Relaxed crystal structures

Bi2Se3 (C2/m), relaxed in r2SCAN+rVV10:
{"group": "C2/m", "cell": {"a": 14.944, "b": 4.047, "c": 9.571, "beta": 93.82}, "sites": [["Bi", "4i", 0.0219, 0, 0.2915], ["Bi", "4i", 0.2332, 0, 0.6988], ["Se", "4i", 0.1706, 0, 0.1391], ["Se", "4i", 0.3596, 0, 0.505], ["Se", "4i", 0.4324, 0, 0.1443]]}

Bi2O2S (Pnnm), relaxed in r2SCAN+rVV10:
{"group": "Pnnm", "cell": {"a": 3.863, "b": 11.922, "c": 3.835}, "sites": [["Bi", "4g", 0.0759, 0.3566, 0], ["O", "4g", 0.4471, 0.7493, 0], ["S", "2a", 0, 0, 0]]}

PbBiO2I (I4mm), relaxed in r2SCAN+rVV10:
{"group": "I4mm", "cell": {"a": 4.022, "c": 13.722}, "sites": [["Pb", "2a", 0, 0, 0], ["Bi", "2a", 0, 0, 0.3258], ["O", "4b", 0, 0.5, 0.4036], ["I", "2a", 0, 0, 0.6682]]}

PbBiO2Br (I4mm), relaxed in r2SCAN+rVV10:
{"group": "I4mm", "cell": {"a": 3.961, "c": 12.919}, "sites": [["Pb", "2a", 0, 0, 0], ["Bi", "2a", 0, 0, 0.3113], ["O", "4b", 0, 0.5, 0.3957], ["Br", "2a", 0, 0, 0.6608]]}

Bi6TiO8(PO4)2 (C2), relaxed in r2SCAN+rVV10:
{"group": "C2", "cell": {"a": 15.138, "b": 5.369, "c": 11.186, "beta": 132.11}, "sites": [["Bi", "4c", 0.0094, 0, 0.6778], ["Bi", "4c", 0.162, 0.4551, 0.9865], ["Bi", "4c", 0.1629, 0.4983, 0.6509], ["Ti", "2a", 0, 0.0101, 0], ["P", "4c", 0.142, 0.5243, 0.2747], ["O", "2b", 0, 0.2533, 0.5], ["O", "2b", 0, 0.7433, 0.5], ["O", "4c", 0.067, 0.5085, 0.3212], ["O", "4c", 0.0915, 0.063, 0.9482], ["O", "4c", 0.101, 0.7626, 0.166], ["O", "4c", 0.114, 0.2987, 0.167], ["O", "4c", 0.1707, 0.2605, 0.8191], ["O", "4c", 0.1723, 0.7572, 0.8225], ["O", "4c", 0.2247, 0.046, 0.5873]]}
